Relaxed surfaces of KSe2Ta5Ru4 (P4/mmm)

Miller indices refer to the conventional cell with roughly a = 3.3 Å, c = 19.0 Å. A slab's termination, or an adsorbate's site, needn't be the most stable one. Unless it was free, the lattice is the bulk crystal's, which may come from another functional.

A (001) slab (2 K, 8 Ru, 4 Se and 10 Ta atoms, net moment 0.6 μB), relaxed in r2SCAN+rVV10:
24
Lattice="4.4301 0 0 0 4.4301 0 0 0 36.5275" pbc="T T F"
K 0 0 7.833
Se 2.215 0 10.206
Se 0 2.215 10.206
Ta 0 0 11.72
Ta 2.215 2.215 11.706
Ru 2.215 0 13.624
Ru 0 2.215 13.624
Ta 0 0 15.027
Ta 2.215 2.215 15.025
Ru 2.215 0 16.679
Ru 0 2.215 16.679
Ta 0 0 18.264
Ta 2.215 2.215 18.264
Ru 2.215 0 19.849
Ru 0 2.215 19.849
Ta 0 0 21.502
Ta 2.215 2.215 21.5
Ru 2.215 0 22.903
Ru 0 2.215 22.903
Ta 0 0 24.822
Ta 2.215 2.215 24.807
Se 2.215 0 26.321
Se 0 2.215 26.321
K 2.215 2.215 28.695
